Relaxed structures from a DFT study of CFC(O)O adsorbed on Cu(111)

They can include metastable forms and reference structures, such as a clean host or a free molecule. Learned potentials proposed many of the starting structures, and made any amorphous part.

A slab (C2Cu64FO2), relaxed in rev-vdW-DF2 with the first 32 atoms held:
69
Lattice="10.2041 0 0 -5.102 8.837 0 0 0 22.5" pbc="T T F"
Cu 1.276 0.736 6
Cu 3.826 0.736 6
Cu 6.378 0.736 6
Cu 8.929 0.736 6
Cu 0 2.946 6
Cu 2.551 2.946 6
Cu 5.102 2.946 6
Cu 7.653 2.946 6
Cu -1.276 5.155 6
Cu 1.275 5.155 6
Cu 3.826 5.155 6
Cu 6.378 5.155 6
Cu -2.551 7.364 6
Cu 0 7.364 6
Cu 2.551 7.364 6
Cu 5.102 7.364 6
Cu 0 0 8.083
Cu 2.551 0 8.083
Cu 5.102 0 8.083
Cu 7.653 0 8.083
Cu -1.276 2.209 8.083
Cu 1.275 2.209 8.083
Cu 3.826 2.209 8.083
Cu 6.378 2.209 8.083
Cu -2.551 4.418 8.083
Cu 0 4.418 8.083
Cu 2.551 4.418 8.083
Cu 5.102 4.418 8.083
Cu -3.827 6.628 8.083
Cu -1.276 6.628 8.083
Cu 1.276 6.628 8.083
Cu 3.826 6.628 8.083
Cu -0.018 1.48 10.134
Cu 2.536 1.487 10.134
Cu 5.073 1.492 10.148
Cu 7.629 1.486 10.144
Cu -1.301 3.692 10.145
Cu 6.341 3.696 10.148
Cu -2.585 5.907 10.141
Cu -3.85 8.113 10.139
Cu 3.805 8.119 10.125
Cu 1.248 3.701 10.157
Cu 3.791 3.727 10.181
Cu -0.028 5.911 10.162
Cu 2.51 5.908 10.158
Cu 5.049 5.901 10.162
Cu -1.269 8.101 10.182
Cu 1.261 8.102 10.178
Cu 1.257 0.757 12.198
Cu 3.802 0.75 12.213
Cu 6.344 0.783 12.2
Cu 8.907 0.79 12.194
Cu -0.061 2.919 12.189
Cu 2.518 2.925 12.207
Cu 5.049 2.981 12.217
Cu 7.594 2.962 12.212
Cu -1.38 5.139 12.176
Cu 1.173 5.06 12.2
Cu 6.32 5.169 12.197
Cu -2.584 7.378 12.198
Cu 5.12 7.417 12.185
Cu 2.614 7.474 12.222
Cu 3.722 5.183 12.348
Cu -0.021 7.389 12.307
O 0.725 6.144 13.797
C 3.122 6.389 13.821
C 1.814 6.365 14.582
F 4.147 6.703 14.675
O 1.741 6.546 15.776

A slab (C2Cu64FO2), relaxed in rev-vdW-DF2 with the first 32 atoms held:
69
Lattice="10.2041 0 0 -5.102 8.837 0 0 0 22.5" pbc="T T F"
Cu 1.276 0.736 6
Cu 3.826 0.736 6
Cu 6.378 0.736 6
Cu 8.929 0.736 6
Cu 0 2.946 6
Cu 2.551 2.946 6
Cu 5.102 2.946 6
Cu 7.653 2.946 6
Cu -1.276 5.155 6
Cu 1.275 5.155 6
Cu 3.826 5.155 6
Cu 6.378 5.155 6
Cu -2.551 7.364 6
Cu 0 7.364 6
Cu 2.551 7.364 6
Cu 5.102 7.364 6
Cu 0 0 8.083
Cu 2.551 0 8.083
Cu 5.102 0 8.083
Cu 7.653 0 8.083
Cu -1.276 2.209 8.083
Cu 1.275 2.209 8.083
Cu 3.826 2.209 8.083
Cu 6.378 2.209 8.083
Cu -2.551 4.418 8.083
Cu 0 4.418 8.083
Cu 2.551 4.418 8.083
Cu 5.102 4.418 8.083
Cu -3.827 6.628 8.083
Cu -1.276 6.628 8.083
Cu 1.276 6.628 8.083
Cu 3.826 6.628 8.083
Cu -0.02 1.492 10.125
Cu 2.528 1.485 10.139
Cu -1.299 3.695 10.144
Cu 1.258 3.689 10.134
Cu 3.812 3.696 10.134
Cu 6.349 3.701 10.147
Cu -2.587 5.905 10.148
Cu -0.024 5.902 10.145
Cu -1.309 8.116 10.141
Cu 5.109 1.473 10.182
Cu 7.639 1.474 10.179
Cu 2.525 5.911 10.158
Cu 5.067 5.936 10.18
Cu -3.878 8.11 10.162
Cu 1.248 8.12 10.162
Cu 3.787 8.117 10.158
Cu 1.294 0.789 12.186
Cu 3.795 0.75 12.198
Cu 8.994 0.846 12.221
Cu -0.02 3 12.194
Cu 2.534 2.966 12.198
Cu 5.079 2.959 12.213
Cu 7.62 2.993 12.199
Cu 1.216 5.129 12.19
Cu 3.795 5.134 12.207
Cu -1.333 5.171 12.212
Cu 6.326 5.189 12.217
Cu -0.102 7.348 12.176
Cu 2.451 7.27 12.2
Cu -2.607 7.378 12.197
Cu 6.357 0.762 12.308
Cu 5.002 7.39 12.348
O 2.014 8.358 13.797
C 4.412 8.598 13.819
C 3.103 8.582 14.581
F 0.336 0.077 14.672
O 3.031 8.771 15.774

A slab (C2Cu64FO2), relaxed in rev-vdW-DF2 with the first 32 atoms held:
69
Lattice="10.2041 0 0 -5.102 8.837 0 0 0 22.5" pbc="T T F"
Cu 1.276 0.736 6
Cu 3.826 0.736 6
Cu 6.378 0.736 6
Cu 8.929 0.736 6
Cu 0 2.946 6
Cu 2.551 2.946 6
Cu 5.102 2.946 6
Cu 7.653 2.946 6
Cu -1.276 5.155 6
Cu 1.275 5.155 6
Cu 3.826 5.155 6
Cu 6.378 5.155 6
Cu -2.551 7.364 6
Cu 0 7.364 6
Cu 2.551 7.364 6
Cu 5.102 7.364 6
Cu 0 0 8.083
Cu 2.551 0 8.083
Cu 5.102 0 8.083
Cu 7.653 0 8.083
Cu -1.276 2.209 8.083
Cu 1.275 2.209 8.083
Cu 3.826 2.209 8.083
Cu 6.378 2.209 8.083
Cu -2.551 4.418 8.083
Cu 0 4.418 8.083
Cu 2.551 4.418 8.083
Cu 5.102 4.418 8.083
Cu -3.827 6.628 8.083
Cu -1.276 6.628 8.083
Cu 1.276 6.628 8.083
Cu 3.826 6.628 8.083
Cu -0.024 1.483 10.145
Cu 7.617 1.487 10.148
Cu -1.309 3.698 10.141
Cu -2.574 5.904 10.139
Cu 5.082 5.91 10.125
Cu -3.844 8.108 10.134
Cu -1.29 8.115 10.134
Cu 1.247 8.12 10.147
Cu 3.803 8.114 10.144
Cu 2.525 1.493 10.158
Cu 5.067 1.518 10.181
Cu 1.248 3.702 10.162
Cu 3.787 3.699 10.159
Cu 6.326 3.692 10.162
Cu 0.007 5.892 10.182
Cu 2.537 5.893 10.179
Cu 1.216 0.711 12.19
Cu 3.795 0.716 12.207
Cu 6.326 0.771 12.217
Cu 8.871 0.753 12.212
Cu -0.102 2.93 12.176
Cu 2.451 2.852 12.201
Cu 7.597 2.96 12.197
Cu -1.307 5.169 12.198
Cu 6.396 5.208 12.186
Cu 3.891 5.265 12.222
Cu -2.569 7.385 12.198
Cu -0.023 7.378 12.213
Cu 2.518 7.412 12.199
Cu 5.082 7.419 12.194
Cu 5.001 2.972 12.348
Cu 1.255 5.181 12.307
O 2.014 3.942 13.797
C 4.412 4.179 13.82
C 3.103 4.169 14.58
F 5.438 4.496 14.672
O 3.03 4.364 15.772

A slab (C2Cu64FO2), relaxed in rev-vdW-DF2 with the first 32 atoms held:
69
Lattice="10.2041 0 0 -5.102 8.837 0 0 0 22.5" pbc="T T F"
Cu 1.276 0.736 6
Cu 3.826 0.736 6
Cu 6.378 0.736 6
Cu 8.929 0.736 6
Cu 0 2.946 6
Cu 2.551 2.946 6
Cu 5.102 2.946 6
Cu 7.653 2.946 6
Cu -1.276 5.155 6
Cu 1.275 5.155 6
Cu 3.826 5.155 6
Cu 6.378 5.155 6
Cu -2.551 7.364 6
Cu 0 7.364 6
Cu 2.551 7.364 6
Cu 5.102 7.364 6
Cu 0 0 8.083
Cu 2.551 0 8.083
Cu 5.102 0 8.083
Cu 7.653 0 8.083
Cu -1.276 2.209 8.083
Cu 1.275 2.209 8.083
Cu 3.826 2.209 8.083
Cu 6.378 2.209 8.083
Cu -2.551 4.418 8.083
Cu 0 4.418 8.083
Cu 2.551 4.418 8.083
Cu 5.102 4.418 8.083
Cu -3.827 6.628 8.083
Cu -1.276 6.628 8.083
Cu 1.276 6.628 8.083
Cu 3.826 6.628 8.083
Cu -0.031 1.486 10.146
Cu 2.524 1.48 10.149
Cu 5.073 1.491 10.149
Cu 1.248 3.699 10.143
Cu 3.795 3.7 10.139
Cu -2.579 5.908 10.138
Cu -0.016 5.907 10.133
Cu -3.856 8.111 10.144
Cu -1.289 8.116 10.133
Cu 1.262 8.111 10.141
Cu 3.801 8.118 10.143
Cu 7.619 1.517 10.185
Cu -1.328 3.698 10.168
Cu 6.334 3.695 10.175
Cu 2.565 5.889 10.18
Cu 5.085 5.896 10.175
Cu 1.219 0.75 12.21
Cu 3.77 0.714 12.204
Cu 6.329 0.726 12.2
Cu 8.881 0.759 12.215
Cu 2.449 2.934 12.189
Cu 4.953 2.871 12.22
Cu -0.05 2.963 12.196
Cu -1.248 5.212 12.174
Cu 1.254 5.175 12.197
Cu 6.401 5.275 12.2
Cu -2.568 7.422 12.181
Cu -0.014 7.383 12.202
Cu 2.532 7.368 12.214
Cu 5.057 7.414 12.205
Cu 7.585 2.949 12.305
Cu 3.851 5.153 12.354
C 4.505 3.96 13.826
O 6.901 4.209 13.801
C 5.811 4.012 14.59
F 3.48 3.664 14.688
O 5.88 3.876 15.79

A slab (C2Cu64FO2), relaxed in rev-vdW-DF2 with the first 32 atoms held:
69
Lattice="10.2041 0 0 -5.102 8.837 0 0 0 22.5" pbc="T T F"
Cu 1.276 0.736 6
Cu 3.826 0.736 6
Cu 6.378 0.736 6
Cu 8.929 0.736 6
Cu 0 2.946 6
Cu 2.551 2.946 6
Cu 5.102 2.946 6
Cu 7.653 2.946 6
Cu -1.276 5.155 6
Cu 1.275 5.155 6
Cu 3.826 5.155 6
Cu 6.378 5.155 6
Cu -2.551 7.364 6
Cu 0 7.364 6
Cu 2.551 7.364 6
Cu 5.102 7.364 6
Cu 0 0 8.083
Cu 2.551 0 8.083
Cu 5.102 0 8.083
Cu 7.653 0 8.083
Cu -1.276 2.209 8.083
Cu 1.275 2.209 8.083
Cu 3.826 2.209 8.083
Cu 6.378 2.209 8.083
Cu -2.551 4.418 8.083
Cu 0 4.418 8.083
Cu 2.551 4.418 8.083
Cu 5.102 4.418 8.083
Cu -3.827 6.628 8.083
Cu -1.276 6.628 8.083
Cu 1.276 6.628 8.083
Cu 3.826 6.628 8.083
Cu -0.02 1.481 10.128
Cu 2.528 1.487 10.131
Cu 5.068 1.496 10.138
Cu 7.628 1.488 10.14
Cu -1.301 3.702 10.146
Cu 1.25 3.691 10.136
Cu 6.345 3.703 10.146
Cu -2.581 5.913 10.138
Cu -3.856 8.113 10.135
Cu 3.794 3.731 10.171
Cu -0.022 5.92 10.178
Cu 2.508 5.906 10.197
Cu 5.06 5.902 10.15
Cu -1.283 8.112 10.17
Cu 1.255 8.105 10.181
Cu 3.789 8.108 10.153
Cu 1.248 0.755 12.199
Cu 3.788 0.774 12.205
Cu 6.341 0.824 12.171
Cu 8.904 0.789 12.184
Cu -0.067 2.906 12.181
Cu 2.527 2.926 12.191
Cu 5.063 2.984 12.214
Cu 7.611 2.978 12.21
Cu 1.152 5.027 12.176
Cu -1.353 5.171 12.194
Cu 6.358 5.177 12.198
Cu -2.595 7.391 12.203
Cu 5.1 7.415 12.191
Cu 3.821 5.162 12.318
Cu -0.067 7.422 12.282
Cu 2.588 7.472 12.274
C 3.223 6.121 13.862
O 1.207 7.371 14.049
C 1.73 6.188 14.169
O 1.085 5.115 14.29
F 3.982 6.596 14.875
